Relaxed structures from a DFT study of a Si dangling bond (backed by two Si and one O) near the interface of Al2O3 on Si(001)

They can include metastable forms and reference structures, such as a clean host or a free molecule. Learned potentials proposed many of the starting structures, and made any amorphous part.

A periodic cell (Al54H3O93Si104, charge +1), relaxed in HSE06:
254
Lattice="10.8885 0 0 0 10.8885 0 0.0498 0.3116 31.9149" pbc="T T T"
O 9.698 1.697 0.002
O 3.965 7.096 0.116
O 1.304 4.248 0.231
Si 8.324 2.583 0.548
Si 5.086 5.972 0.489
Si 5.97 10.416 0.498
Si 0.081 5.371 0.591
Si 10.609 0.439 0.654
Si 2.986 8.261 0.734
Si 7.693 8.751 0.653
Si 2.296 3.305 1.075
Si 6.836 1.322 1.837
Si 1.323 6.981 1.827
Si 9.462 4.173 1.912
Si 4.155 4.322 1.928
Si 6.756 6.978 1.863
Si 9.452 9.684 1.888
Si 1.326 1.446 2.034
Si 4.278 9.668 2.009
Si 5.491 2.801 3.165
Si 8.13 5.592 3.205
Si 10.877 8.322 3.203
Si 2.822 0.123 3.277
Si 8.168 0.126 3.348
Si 2.648 5.623 3.277
Si 10.823 2.878 3.352
Si 5.5 8.267 3.389
Si 4.119 1.532 4.621
Si 6.803 4.202 4.57
Si 9.512 6.956 4.58
Si 1.378 9.659 4.582
Si 9.518 1.478 4.7
Si 1.347 4.237 4.659
Si 4.074 6.922 4.66
Si 6.849 9.636 4.718
Si 0.04 0.121 5.984
Si 5.461 0.15 6
Si 2.736 2.868 5.983
Si 8.156 2.881 5.992
Si 5.449 5.545 5.968
Si 10.873 5.613 5.981
Si 2.712 8.301 5.98
Si 8.21 8.282 6.031
Si 1.382 1.492 7.346
Si 4.096 4.217 7.344
Si 9.53 4.235 7.345
Si 6.814 6.913 7.343
Si 4.086 9.661 7.338
Si 6.819 1.507 7.368
Si 1.365 6.952 7.356
Si 9.577 9.661 7.356
Si 2.732 0.124 8.707
Si 8.211 0.14 8.701
Si 5.451 2.875 8.707
Si 10.895 2.856 8.694
Si 2.748 5.584 8.695
Si 8.182 5.582 8.716
Si 0.031 8.32 8.721
Si 5.458 8.297 8.692
Si 4.098 1.495 10.038
Si 1.379 4.221 10.039
Si 6.845 9.657 10.043
Si 9.551 1.498 10.095
Si 6.826 4.22 10.072
Si 4.113 6.933 10.073
Si 9.544 6.972 10.054
Si 1.376 9.668 10.099
Si 5.505 0.17 11.366
Si 2.725 2.836 11.386
Si 8.159 2.851 11.442
Si 0.026 5.608 11.372
Si 5.518 5.606 11.443
Si 2.744 8.287 11.425
Si 8.194 8.312 11.439
Si 10.903 0.134 11.478
Si 4.146 4.167 12.689
Si 9.525 4.285 12.707
Si 4.17 9.678 12.673
Si 1.39 1.511 12.814
Si 6.815 1.476 12.836
Si 1.366 6.925 12.783
Si 6.889 6.958 12.856
Si 9.507 9.673 12.851
Si 2.81 5.512 14.004
Si 10.83 2.937 14.054
Si 5.518 8.416 14.101
Si 2.848 10.987 14.061
Si 5.438 2.86 14.162
Si 8.265 5.567 14.226
Si 10.867 8.269 14.166
Si 8.14 0.142 14.27
Si 4.143 6.96 15.256
Si 1.429 4.186 15.358
Si 1.433 9.666 15.362
Si 9.491 1.651 15.512
Si 6.822 4.191 15.528
Si 4.096 1.469 15.554
Si 9.591 6.935 15.685
Si 6.762 9.679 15.71
Si 0.458 0.601 16.4
Si 2.151 2.279 16.557
Si 5.688 5.9 16.642
Si 2.67 8.129 16.611
Si 0.514 5.8 16.759
Si 7.952 2.726 17.033
Si 7.969 8.1 17.023
Si 5.601 0.433 17.086
O 1.563 7.016 17.143
O 6.846 6.909 17.274
O 6.974 1.379 17.496
H 0.146 0.313 17.828
H 4.907 5.351 17.765
O 3.595 8.703 17.788
O 2.188 2.354 18.217
O 0.446 5.038 18.207
O 8.517 8.759 18.384
O 8.284 3.349 18.459
O 5.208 0.378 18.719
Al 1.082 3.627 19.247
Al 1.626 0.856 19.285
O 1.504 10.036 19.279
Al 7.04 0.892 19.399
Al 3.742 8.269 19.449
O 8.798 0.611 19.598
O 2.52 4.67 19.593
O 5.441 7.614 19.613
O 0.36 2.054 19.684
Al 1.177 6.047 19.749
O 5.434 4.703 19.825
O 7.935 5.615 19.855
Al 8.66 9.638 19.923
Al 6.275 6.157 20.043
O 2.259 7.477 19.995
Al 7.644 3.779 20.134
O 10.706 7.203 20.088
O 6.596 2.298 20.308
Al 0.87 8.782 20.347
O 6.922 10.173 20.308
Al 4.46 0.215 20.403
O 2.917 1.059 20.495
Al 9.846 1.602 20.624
Al 3.924 4.429 20.575
O 0.307 4.674 20.579
Al 9.134 6.636 20.693
O 4.3 9.41 20.684
O 10.182 9.625 20.803
Al 6.037 8.726 20.96
O 8.093 8.111 21.075
O 9.082 3.134 21.15
O 4.157 3.038 21.628
O 6.135 6.609 21.792
O 5.244 0.736 21.916
O 10.632 0.929 22.038
O 3.431 5.495 22.009
Al 2.847 1.899 22.054
Al 5.874 2.502 22.054
O 6.95 4.056 22.052
Al 10.45 4.446 22.138
O 1.395 9.204 22.106
O 9.102 5.698 22.223
O 1.563 3.104 22.393
Al 10.668 10.035 22.51
O 6.234 9.142 22.727
Al 4.679 6.468 22.751
O 7.381 1.673 22.906
Al 8.229 8.448 22.873
Al 6.685 10.934 22.9
Al 8.346 3.122 22.957
Al 2.193 4.644 22.972
O 0.738 5.603 23.053
Al 7.247 5.578 23.088
O 10.016 8.308 23.179
O 2.206 0.877 23.322
O 4.006 7.969 23.256
O 8.364 10.216 23.257
O 10.093 3.17 23.426
Al 2.448 8.767 23.4
Al 0.458 1.813 23.489
Al 0.041 6.996 23.938
O 7.681 7.155 23.947
O 5.307 2.738 23.965
O 5.51 5.576 23.991
O 10.777 10.818 24.24
O 7.99 4.357 24.3
Al 5.006 9.177 24.266
O 3.002 4.165 24.449
O 5.745 10.829 24.488
O 1.491 7.839 24.568
Al 4.77 4.21 24.697
O 3.216 9.742 24.733
Al 9.164 10.474 24.83
Al 2.17 0.445 25.073
Al 5.105 1.427 25.079
O 1.072 2.056 25.281
O 10.3 6.16 25.36
Al 8.909 5.076 25.578
Al 7.433 7.689 25.627
O 5.748 8.305 25.641
O 3.476 1.577 25.686
O 8.597 9.04 25.703
Al 2.355 3.143 25.839
O 8.58 0.586 26.198
Al 2.047 8.457 26.175
O 7.762 6.115 26.429
O 1.478 10.239 26.444
O 4.522 4.337 26.48
O 5.909 2.01 26.562
O 1.875 4.883 26.632
O 3.509 7.44 26.74
O 9.895 4.249 26.824
Al 0.302 5.77 26.928
Al 3.439 5.712 27.044
Al 7.386 1.368 27.181
O 0.848 7.539 27.184
Al 5.228 8.122 27.404
Al 8.265 9.767 27.351
O 2.772 2.867 27.724
Al 4.765 2.865 27.667
O 7.286 8.304 27.681
Al 0.451 10.888 27.732
Al 9.708 3.001 27.998
O 9.978 9.755 27.955
Al 7.656 6.604 28.146
O 8.006 2.643 28.181
O 5.699 6.549 28.237
O 7.087 10.894 28.231
O 10.703 1.572 28.326
O 4.718 9.423 28.381
O 9.479 6.9 28.512
Al 10.677 8.157 28.467
O 0.542 5.244 28.704
O 4.475 1.362 28.786
Al 1.95 4.214 28.762
O 3.364 5.287 28.823
O 5.638 3.783 28.948
Al 2.752 1.555 28.958
O 1.82 10.972 28.959
Al 5.487 10.75 29.116
O 7.997 5.232 29.27
Al 5.043 5.412 29.38
Al 7.321 3.646 29.513
Al 9.838 5.429 29.604
O 9.944 3.522 29.696
O 1.757 2.749 29.94
O 0.562 8.609 29.893
Al 0.053 2.117 30.151
Al 1.391 9.969 30.38
O 5.688 10.902 30.848
O 0.385 0.48 31.033
O 5.525 5.611 31.009
O 7.519 3.192 31.152
O 10.234 6.043 31.176
H 8.167 8.672 31.193
O 2.562 9.649 31.556

A periodic cell (Al54H3O93Si104, net moment 1 μB), relaxed in HSE06:
254
Lattice="10.8885 0 0 0 10.8885 0 0.0498 0.3116 31.9149" pbc="T T T"
O 4.058 7.115 0.098
Si 8.388 2.579 0.52
Si 0.228 5.378 0.48
Si 5.14 5.957 0.519
Si 6.031 10.43 0.488
Si 2.549 3.232 0.578
Si 7.76 8.778 0.64
Si 10.697 0.445 0.656
Si 3.07 8.284 0.688
Si 6.883 1.35 1.822
Si 9.614 4.157 1.835
Si 1.415 6.988 1.786
Si 6.827 6.998 1.838
Si 1.417 1.612 1.9
Si 4.106 4.353 1.905
Si 9.509 9.711 1.883
Si 4.331 9.701 1.986
Si 5.513 2.849 3.106
Si 8.244 5.602 3.124
Si 2.856 0.209 3.178
Si 0.05 8.328 3.158
Si 8.217 0.152 3.335
Si 0.02 2.875 3.317
Si 2.714 5.653 3.274
Si 5.555 8.288 3.362
Si 6.869 4.233 4.496
Si 9.577 6.969 4.544
Si 1.437 9.711 4.508
Si 4.166 1.561 4.574
Si 1.398 4.262 4.63
Si 4.118 6.966 4.642
Si 9.572 1.514 4.669
Si 6.894 9.66 4.694
Si 0.088 0.142 5.941
Si 5.512 5.575 5.916
Si 2.762 8.361 5.942
Si 5.5 0.179 5.966
Si 2.788 2.893 5.95
Si 8.197 2.91 5.952
Si 0.038 5.631 5.957
Si 8.263 8.298 5.993
Si 1.429 1.514 7.312
Si 6.861 1.538 7.333
Si 4.156 4.245 7.302
Si 9.569 4.261 7.316
Si 6.862 6.936 7.312
Si 1.416 6.992 7.315
Si 4.127 9.699 7.318
Si 9.627 9.683 7.32
Si 2.771 0.154 8.689
Si 8.253 0.163 8.665
Si 0.047 2.877 8.662
Si 5.494 2.9 8.681
Si 2.799 5.614 8.653
Si 8.222 5.605 8.694
Si 0.074 8.342 8.694
Si 5.5 8.322 8.661
Si 4.137 1.524 10.018
Si 1.423 4.248 10.002
Si 4.154 6.957 10.047
Si 9.584 6.995 10.031
Si 6.886 9.682 10.015
Si 9.588 1.521 10.067
Si 6.864 4.244 10.051
Si 1.413 9.691 10.077
Si 5.541 0.19 11.344
Si 0.065 5.626 11.346
Si 2.76 2.864 11.366
Si 8.193 2.87 11.422
Si 5.551 5.627 11.424
Si 2.781 8.308 11.405
Si 8.229 8.334 11.418
Si 0.046 0.155 11.457
Si 4.178 4.19 12.679
Si 9.56 4.304 12.687
Si 4.204 9.7 12.658
Si 1.42 1.535 12.794
Si 6.844 1.497 12.82
Si 1.4 6.943 12.764
Si 6.921 6.979 12.838
Si 9.538 9.695 12.834
Si 10.854 2.951 14.042
Si 2.837 5.529 13.996
Si 2.878 11.011 14.045
Si 10.896 8.286 14.147
Si 5.546 8.432 14.09
Si 5.466 2.876 14.157
Si 8.294 5.582 14.209
Si 8.163 0.159 14.257
Si 1.45 4.2 15.348
Si 4.173 6.975 15.251
Si 1.465 9.681 15.342
Si 9.509 1.666 15.506
Si 6.857 4.203 15.526
Si 4.112 1.492 15.555
Si 9.614 6.956 15.667
Si 6.78 9.701 15.704
Si 0.478 0.61 16.381
Si 2.158 2.295 16.56
Si 5.717 5.911 16.639
Si 2.693 8.142 16.603
Si 0.53 5.815 16.747
Si 7.972 2.73 17.048
Si 7.99 8.118 17.011
Si 5.608 0.451 17.093
O 1.58 7.031 17.111
O 6.869 6.93 17.256
O 6.98 1.392 17.503
H 0.163 0.311 17.807
H 4.95 5.353 17.769
O 3.6 8.704 17.799
O 2.159 2.364 18.219
O 0.453 5.057 18.192
O 8.532 8.768 18.375
O 8.31 3.343 18.476
O 5.202 0.395 18.724
Al 1.603 0.857 19.288
Al 1.026 3.632 19.262
O 1.474 10.038 19.287
Al 7.026 0.886 19.423
Al 3.731 8.253 19.46
O 8.78 0.598 19.609
O 5.425 7.589 19.641
O 0.333 2.045 19.691
O 2.459 4.655 19.656
O 5.357 4.708 19.844
Al 1.142 6.045 19.776
O 7.907 5.586 19.887
Al 8.643 9.614 19.933
O 2.236 7.473 19.992
Al 6.245 6.125 20.096
O 10.682 7.207 20.107
Al 7.672 3.754 20.168
O 6.588 2.303 20.319
O 6.909 10.148 20.298
Al 4.435 0.226 20.418
Al 0.847 8.781 20.363
O 2.888 1.066 20.504
Al 9.83 1.574 20.645
Al 3.873 4.419 20.626
O 0.197 4.689 20.55
Al 9.129 6.59 20.733
O 4.282 9.416 20.673
O 10.159 9.616 20.814
Al 6.015 8.721 20.967
O 8.078 8.081 21.087
O 9.079 3.102 21.185
O 4.121 3.016 21.666
O 6.12 6.58 21.832
O 5.252 0.726 21.914
O 10.604 0.904 22.055
Al 2.755 1.927 22.056
Al 5.853 2.5 22.092
O 6.942 4.042 22.076
O 3.407 5.486 22.052
O 1.363 9.187 22.123
Al 10.475 4.393 22.168
O 1.492 3.161 22.345
O 9.097 5.658 22.264
Al 10.622 10.009 22.53
O 6.205 9.13 22.729
Al 4.665 6.445 22.792
O 7.375 1.657 22.92
Al 8.2 8.417 22.892
Al 6.672 10.921 22.907
Al 8.331 3.112 22.996
Al 2.182 4.634 23.03
O 0.727 5.595 23.069
Al 7.223 5.556 23.134
O 9.989 8.282 23.192
O 8.345 10.192 23.24
O 2.115 0.907 23.319
O 3.981 7.947 23.256
Al 2.423 8.738 23.412
O 10.071 3.132 23.473
Al 0.386 1.741 23.561
O 5.336 2.75 23.999
O 5.49 5.549 24.026
Al 10.898 6.97 23.963
O 7.642 7.143 23.984
O 7.971 4.341 24.344
Al 4.97 9.179 24.266
O 10.708 10.813 24.255
O 2.995 4.068 24.459
O 5.758 10.816 24.501
O 1.466 7.823 24.59
O 3.212 9.769 24.66
Al 4.745 4.2 24.769
Al 9.094 10.48 24.838
Al 2.18 0.419 25.071
Al 5.108 1.419 25.088
O 1.033 1.997 25.341
O 10.255 6.146 25.376
O 3.471 1.525 25.618
Al 8.864 5.091 25.626
Al 7.357 7.69 25.668
O 5.653 8.273 25.652
O 8.521 9.051 25.701
Al 2.303 3.118 25.903
O 8.527 0.605 26.193
Al 1.964 8.384 26.233
O 1.459 10.18 26.432
O 4.493 4.392 26.544
O 1.8 4.896 26.515
O 7.708 6.115 26.472
O 5.868 2.022 26.59
O 3.413 7.377 26.845
O 9.865 4.292 26.899
Al 0.295 5.713 26.946
Al 7.35 1.382 27.203
Al 3.277 5.619 27.169
O 0.739 7.504 27.195
Al 5.125 8.092 27.427
Al 8.211 9.768 27.357
O 2.835 2.808 27.645
Al 4.698 2.864 27.693
O 7.214 8.308 27.657
Al 0.429 10.88 27.71
O 9.937 9.756 27.943
Al 9.698 3.009 28.036
O 7.991 2.65 28.204
Al 7.574 6.623 28.188
O 7.049 10.896 28.235
O 10.628 1.537 28.347
O 5.646 6.565 28.322
O 4.667 9.424 28.391
Al 10.613 8.161 28.488
O 9.354 6.98 28.623
O 0.519 5.374 28.807
O 4.454 1.361 28.853
Al 2.72 1.618 28.914
O 1.802 11.008 28.919
O 5.591 3.784 28.973
O 3.264 5.266 29.011
Al 5.444 10.752 29.123
O 7.952 5.219 29.279
Al 5 5.398 29.441
Al 7.265 3.641 29.521
Al 9.749 5.48 29.622
O 9.983 3.549 29.714
Al 1.769 4.536 29.689
O 0.602 8.613 29.854
O 1.696 2.723 29.963
Al 10.887 2.051 30.146
Al 1.444 9.972 30.331
O 5.739 10.879 30.844
O 0.413 0.429 31.026
O 5.568 5.571 31.045
O 7.553 3.18 31.143
O 10.209 6.087 31.191
H 8.237 8.709 31.179
O 2.638 9.635 31.483
O 1.569 4.717 31.624
O 9.78 1.968 31.861

A periodic cell (Al54H3O93Si104, charge -1), relaxed in HSE06:
254
Lattice="10.8885 0 0 0 10.8885 0 0.0498 0.3116 31.9149" pbc="T T T"
O 4.069 7.109 0.118
Si 2.798 3.091 0.342
Si 8.399 2.581 0.533
Si 0.282 5.338 0.451
Si 6.04 10.43 0.498
Si 5.13 5.927 0.55
Si 10.758 0.483 0.683
Si 3.074 8.274 0.696
Si 7.78 8.788 0.662
Si 6.886 1.358 1.833
Si 9.645 4.159 1.832
Si 1.423 6.972 1.788
Si 6.836 6.996 1.839
Si 1.514 1.699 1.853
Si 4.049 4.325 1.91
Si 9.537 9.738 1.887
Si 4.332 9.706 1.989
Si 5.514 2.875 3.102
Si 8.265 5.605 3.117
Si 2.854 0.23 3.163
Si 0.065 8.332 3.152
Si 8.231 0.163 3.34
Si 0.06 2.865 3.297
Si 2.737 5.664 3.286
Si 5.565 8.291 3.361
Si 6.886 4.237 4.49
Si 9.591 6.975 4.54
Si 1.455 9.72 4.5
Si 4.18 1.566 4.564
Si 1.406 4.271 4.625
Si 4.126 6.978 4.65
Si 9.596 1.53 4.661
Si 6.904 9.668 4.691
Si 0.101 0.147 5.933
Si 2.799 2.9 5.941
Si 8.215 2.918 5.947
Si 5.528 5.582 5.911
Si 2.776 8.377 5.944
Si 5.51 0.188 5.963
Si 0.05 5.637 5.955
Si 8.273 8.303 5.988
Si 1.441 1.521 7.305
Si 6.875 1.547 7.327
Si 4.168 4.25 7.294
Si 9.581 4.269 7.316
Si 6.874 6.942 7.309
Si 1.428 7 7.31
Si 4.138 9.712 7.32
Si 9.639 9.69 7.313
Si 2.811 5.621 8.647
Si 2.78 0.165 8.688
Si 8.264 0.169 8.659
Si 0.059 2.883 8.658
Si 5.505 2.907 8.676
Si 8.233 5.611 8.692
Si 0.084 8.349 8.689
Si 5.511 8.329 8.658
Si 4.148 1.533 10.016
Si 1.435 4.254 9.997
Si 6.874 4.25 10.047
Si 4.164 6.964 10.043
Si 9.595 7.002 10.028
Si 6.897 9.689 10.011
Si 9.598 1.527 10.062
Si 1.423 9.698 10.073
Si 5.55 0.196 11.341
Si 0.075 5.631 11.342
Si 2.771 2.872 11.364
Si 8.201 2.875 11.417
Si 5.56 5.633 11.42
Si 2.79 8.316 11.4
Si 8.238 8.34 11.415
Si 0.055 0.161 11.452
Si 4.19 4.196 12.678
Si 9.568 4.309 12.681
Si 4.212 9.708 12.656
Si 1.429 1.541 12.79
Si 6.852 1.503 12.818
Si 1.41 6.95 12.758
Si 6.928 6.984 12.834
Si 9.546 9.702 12.83
Si 10.859 2.955 14.037
Si 2.846 5.535 13.991
Si 2.886 11.019 14.044
Si 10.905 8.293 14.14
Si 5.552 8.438 14.087
Si 5.475 2.881 14.158
Si 8.301 5.586 14.204
Si 8.168 0.163 14.254
Si 4.182 6.977 15.249
Si 1.456 4.206 15.34
Si 1.474 9.686 15.339
Si 9.516 1.667 15.502
Si 6.869 4.205 15.527
Si 4.116 1.501 15.558
Si 9.619 6.963 15.655
Si 6.783 9.707 15.703
Si 0.486 0.614 16.377
Si 2.159 2.305 16.562
Si 5.726 5.912 16.636
Si 2.701 8.145 16.599
Si 0.535 5.822 16.731
Si 7.997 8.122 17.002
Si 5.609 0.457 17.097
Si 7.983 2.727 17.051
O 1.585 7.035 17.107
O 6.876 6.934 17.253
O 6.983 1.395 17.507
H 0.169 0.321 17.803
H 4.961 5.352 17.766
O 3.604 8.704 17.799
O 2.144 2.375 18.222
O 0.452 5.062 18.173
O 8.543 8.769 18.364
O 8.336 3.333 18.479
O 5.198 0.401 18.729
Al 1.596 0.865 19.284
Al 0.994 3.643 19.268
O 1.471 10.045 19.286
Al 7.024 0.878 19.428
Al 3.731 8.249 19.459
O 8.778 0.588 19.61
O 5.422 7.581 19.648
O 0.325 2.045 19.705
O 2.425 4.663 19.675
O 5.321 4.719 19.839
Al 1.126 6.057 19.76
O 7.904 5.568 19.889
Al 8.644 9.595 19.931
O 2.231 7.478 19.988
Al 6.241 6.111 20.105
O 10.677 7.224 20.095
Al 7.7 3.74 20.174
O 6.595 2.306 20.312
O 6.913 10.131 20.285
Al 4.418 0.234 20.424
Al 0.845 8.789 20.362
O 2.871 1.072 20.512
O 0.124 4.724 20.513
Al 3.85 4.422 20.634
Al 9.827 1.55 20.657
Al 9.148 6.553 20.736
O 4.278 9.419 20.666
O 10.157 9.619 20.813
Al 6.009 8.721 20.96
O 8.09 8.06 21.082
O 9.092 3.083 21.197
O 4.111 3.012 21.666
O 6.13 6.57 21.836
O 5.27 0.722 21.898
Al 2.696 1.973 22.042
O 10.58 0.887 22.076
Al 5.852 2.499 22.092
O 6.948 4.033 22.07
O 3.417 5.502 22.054
O 1.355 9.189 22.129
O 1.48 3.259 22.24
Al 10.523 4.36 22.168
O 9.105 5.63 22.273
Al 10.599 9.989 22.536
O 6.2 9.123 22.719
Al 4.68 6.443 22.8
O 7.386 1.65 22.915
Al 8.193 8.395 22.887
Al 6.677 10.916 22.898
Al 8.342 3.108 22.996
Al 2.189 4.663 23.029
Al 7.231 5.541 23.136
O 0.732 5.613 23.065
O 9.984 8.27 23.196
O 8.345 10.174 23.226
O 2.057 0.975 23.324
O 3.978 7.937 23.261
Al 2.42 8.73 23.411
O 10.087 3.111 23.489
Al 0.317 1.67 23.634
O 5.344 2.745 23.989
O 5.492 5.532 24.026
Al 10.893 6.965 23.979
O 7.634 7.13 23.986
O 7.976 4.327 24.343
Al 4.965 9.184 24.257
O 10.675 10.799 24.272
O 2.983 4.041 24.442
O 5.773 10.812 24.493
O 1.463 7.83 24.601
O 3.221 9.814 24.589
Al 4.736 4.185 24.768
Al 9.056 10.464 24.843
Al 2.19 0.416 25.073
Al 5.115 1.414 25.081
O 1.016 1.964 25.388
O 10.249 6.13 25.381
O 3.474 1.525 25.584
Al 8.856 5.077 25.635
O 5.631 8.266 25.645
Al 7.334 7.674 25.675
O 8.495 9.036 25.696
Al 2.299 3.102 25.912
O 8.494 0.599 26.178
Al 1.933 8.353 26.265
O 1.469 10.157 26.43
O 4.489 4.387 26.534
O 1.796 4.881 26.505
O 7.694 6.099 26.475
O 5.857 2.011 26.586
O 3.394 7.367 26.845
O 9.856 4.264 26.889
Al 0.286 5.679 26.964
Al 7.334 1.369 27.211
Al 3.271 5.602 27.178
O 0.711 7.477 27.203
Al 5.11 8.08 27.434
Al 8.194 9.751 27.36
O 2.859 2.786 27.627
O 7.191 8.29 27.645
Al 4.701 2.856 27.705
Al 0.428 10.869 27.718
O 9.926 9.736 27.914
Al 9.672 2.991 28.039
O 7.959 2.648 28.198
Al 7.552 6.606 28.199
O 7.039 10.878 28.235
O 10.562 1.497 28.349
O 5.625 6.552 28.328
O 4.659 9.418 28.387
Al 10.591 8.15 28.495
O 9.327 6.978 28.638
O 0.497 5.357 28.805
O 4.451 1.352 28.857
Al 2.712 1.638 28.941
O 1.802 11.015 28.913
O 5.588 3.784 28.974
O 3.249 5.264 29
Al 5.43 10.743 29.137
O 7.934 5.215 29.287
Al 7.258 3.634 29.54
Al 4.978 5.386 29.468
Al 9.734 5.469 29.64
O 9.922 3.541 29.71
Al 1.757 4.542 29.726
O 0.598 8.639 29.83
O 1.595 2.731 29.859
Al 10.841 2.046 30.15
Al 1.446 9.985 30.338
O 5.754 10.86 30.849
O 0.422 0.435 31.035
O 5.576 5.58 31.056
O 7.553 3.169 31.158
O 10.214 6.077 31.2
H 8.257 8.722 31.199
O 2.644 9.61 31.473
O 1.58 4.73 31.579
O 9.795 1.974 31.869
